Relaxed structures: Fm-3m Ag(100) on C2/c SrAl4O7(100)

6 cells of Ag(100) on 1 of SrAl4O7(100), with [011] along [001]; the film is strained by +4.0% and −4.2% in the plane and +0.0% along its normal. The learned potential PET-MAD placed the film on the substrate, for up to three pairs of terminations. DFT then relaxed up to 6 Å on each side of the interface, with the rest of the substrate held and the rest of the film rigid, and the same atoms of each slab alone.

The interface (36 Ag, 24 Al, 42 O and 6 Sr atoms), relaxed in r2SCAN+rVV10:
108
Lattice="5.5341 0 0 0 9.0115 0 0 0 43.2" pbc="T T F"
O 3.358 8.813 6.631
Sr 4.38 6.594 6.921
O 5.155 2.238 7.599
O 3.278 4.504 7.592
Al 4.396 0.752 7.73
O 0.365 4.993 7.753
Al 2.046 8.602 7.888
Al 4.732 3.768 8.21
O 2.351 6.946 8.237
O 0.226 8.619 8.346
Al 1.942 5.258 8.375
O 2.951 0.815 8.805
O 4.585 3.908 10.046
O 1.818 4.798 10.087
Al 0.209 8.197 10.232
Al 2.981 0.793 10.535
O 5.219 6.613 10.705
Al 0.226 4.976 10.899
O 4.569 0.251 10.982
Al 3.043 3.896 10.982
O 1.743 8.633 10.951
O 2.549 2.282 11.249
Sr 0.548 1.714 12.472
O 0.548 4.277 12.472
O 3.315 4.734 12.472
Sr 3.315 7.298 12.472
O 2.1 0.35 13.958
O 4.215 2.335 14.037
Al 3.673 3.968 13.992
Al 0.906 5.043 13.992
O 1.448 6.676 14.037
O 4.867 8.661 13.958
Al 3.674 0.784 14.576
Al 0.907 8.228 14.576
O 2.083 4.002 14.85
O 4.85 5.009 14.85
O 3.581 0.504 16.343
O 0.814 8.508 16.343
Al 1.991 3.722 16.617
Al 4.758 5.29 16.617
Al 1.992 0.538 17.201
O 1.449 2.171 17.156
O 3.564 4.156 17.235
O 0.797 4.856 17.235
O 4.216 6.841 17.156
Al 4.759 8.474 17.201
O 5.116 0.229 18.721
Sr 5.116 2.792 18.721
Sr 2.349 6.22 18.721
O 2.349 8.783 18.721
O 3.133 2.219 19.97
Al 2.605 0.611 20.214
O 1.135 4.277 20.184
O 3.95 4.877 20.192
Al 5.418 8.558 20.303
O 0.459 6.931 20.536
Al 2.712 3.725 20.655
Al 5.47 5.321 20.923
O 1.049 0.642 21.149
O 3.82 8.702 21.104
O 2.749 3.715 22.391
O 5.477 4.857 22.76
Al 3.697 8.252 22.824
O 3.388 6.547 22.933
Al 0.907 0.779 22.989
Al 1.287 3.767 23.439
Al 3.693 4.907 23.361
O 5.232 8.642 23.458
O 2.344 9.007 23.567
O 0.524 2.294 23.677
Sr 1.148 6.877 24
O 2.338 4.665 24.561
Ag 2.503 2.741 26.429
Ag 5.259 2.723 26.352
Ag 5.217 8.745 26.422
Ag 2.467 8.84 26.39
Ag 5.216 5.691 26.578
Ag 2.489 5.818 26.632
Ag 1.085 1.266 28.433
Ag 3.868 1.265 28.437
Ag 1.092 4.19 28.496
Ag 3.864 4.179 28.507
Ag 1.082 7.324 28.469
Ag 3.852 7.329 28.491
Ag 2.474 2.735 30.535
Ag 5.244 2.737 30.546
Ag 2.472 5.759 30.495
Ag 5.241 5.768 30.508
Ag 2.472 8.787 30.531
Ag 5.24 8.778 30.519
Ag 1.09 1.255 32.551
Ag 3.857 1.255 32.551
Ag 1.09 4.259 32.551
Ag 3.857 4.259 32.551
Ag 1.09 7.262 32.551
Ag 3.857 7.262 32.551
Ag 2.467 2.755 34.598
Ag 5.234 2.755 34.598
Ag 2.467 5.759 34.598
Ag 5.234 5.759 34.598
Ag 2.467 8.763 34.598
Ag 5.234 8.763 34.598
Ag 1.083 1.254 36.604
Ag 3.85 1.254 36.604
Ag 1.083 4.258 36.604
Ag 3.85 4.258 36.604
Ag 1.083 7.262 36.604
Ag 3.85 7.262 36.604

The slab of C2/c SrAl4O7(100) alone (24 Al, 42 O and 6 Sr atoms), relaxed in r2SCAN+rVV10:
72
Lattice="5.5341 0 0 0 9.0115 0 0 0 32" pbc="T T F"
O 3.358 8.813 7.036
Sr 4.38 6.594 7.325
O 5.155 2.238 8.004
O 3.278 4.504 7.997
Al 4.396 0.752 8.135
O 0.365 4.993 8.157
Al 2.046 8.602 8.293
Al 4.732 3.768 8.614
O 2.351 6.946 8.641
Al 1.942 5.258 8.779
O 0.226 8.619 8.751
O 2.951 0.815 9.209
O 4.585 3.908 10.45
O 1.818 4.798 10.491
Al 0.209 8.197 10.637
Al 2.981 0.793 10.939
O 5.219 6.613 11.109
Al 0.226 4.976 11.303
O 4.569 0.251 11.386
Al 3.043 3.896 11.387
O 1.743 8.633 11.356
O 2.549 2.282 11.654
Sr 0.548 1.714 12.876
O 0.548 4.277 12.876
O 3.315 4.734 12.876
Sr 3.315 7.298 12.876
O 2.1 0.35 14.363
O 4.215 2.335 14.441
Al 3.673 3.968 14.397
Al 0.906 5.043 14.397
O 1.448 6.676 14.441
O 4.867 8.661 14.363
Al 3.674 0.784 14.981
Al 0.907 8.228 14.981
O 2.083 4.002 15.254
O 4.85 5.009 15.254
O 3.581 0.504 16.748
O 0.814 8.508 16.748
Al 1.991 3.722 17.021
Al 4.758 5.29 17.021
Al 1.992 0.538 17.605
O 1.449 2.171 17.561
O 3.564 4.156 17.639
O 0.797 4.856 17.639
O 4.216 6.841 17.561
Al 4.759 8.474 17.605
O 5.116 0.229 19.126
Sr 5.116 2.792 19.126
Sr 2.349 6.22 19.126
O 2.349 8.783 19.126
O 3.121 2.223 20.355
Al 2.623 0.608 20.614
O 1.099 4.26 20.619
O 3.922 4.888 20.654
Al 5.439 8.549 20.698
O 0.447 6.911 20.893
Al 2.684 3.712 21.062
Al 5.459 5.327 21.364
O 3.849 8.723 21.515
O 1.08 0.603 21.555
O 2.711 3.692 22.793
O 5.433 4.9 23.248
Al 3.723 8.265 23.226
Al 0.932 0.739 23.391
O 3.315 6.579 23.366
Al 3.608 4.922 23.703
Al 1.269 3.758 23.871
O 5.296 8.531 23.855
O 2.384 0.002 24.009
O 0.512 2.271 24.004
Sr 1.282 6.93 24.681
O 2.306 4.714 24.966

The strained slab of Fm-3m Ag(100) alone (36 Ag atoms), relaxed in r2SCAN+rVV10:
36
Lattice="5.5341 0 0 0 9.0115 0 0 0 24" pbc="T T F"
Ag 2.477 2.764 6.925
Ag 5.244 2.764 6.925
Ag 2.477 5.768 6.925
Ag 5.244 5.768 6.925
Ag 2.477 8.772 6.925
Ag 5.244 8.772 6.925
Ag 1.094 1.261 8.931
Ag 3.861 1.261 8.931
Ag 1.094 4.265 8.931
Ag 3.861 4.265 8.931
Ag 1.094 7.269 8.931
Ag 3.861 7.269 8.931
Ag 2.479 2.762 10.979
Ag 5.246 2.762 10.979
Ag 2.479 5.766 10.979
Ag 5.246 5.766 10.979
Ag 2.479 8.77 10.979
Ag 5.246 8.77 10.979
Ag 1.098 1.26 13.022
Ag 3.865 1.26 13.022
Ag 1.098 4.264 13.022
Ag 3.865 4.264 13.022
Ag 1.098 7.268 13.022
Ag 3.865 7.268 13.022
Ag 2.475 2.761 15.069
Ag 5.242 2.761 15.069
Ag 2.475 5.764 15.069
Ag 5.242 5.764 15.069
Ag 2.475 8.768 15.069
Ag 5.242 8.768 15.069
Ag 1.091 1.26 17.075
Ag 3.858 1.26 17.075
Ag 1.091 4.264 17.075
Ag 3.858 4.264 17.075
Ag 1.091 7.268 17.075
Ag 3.858 7.268 17.075
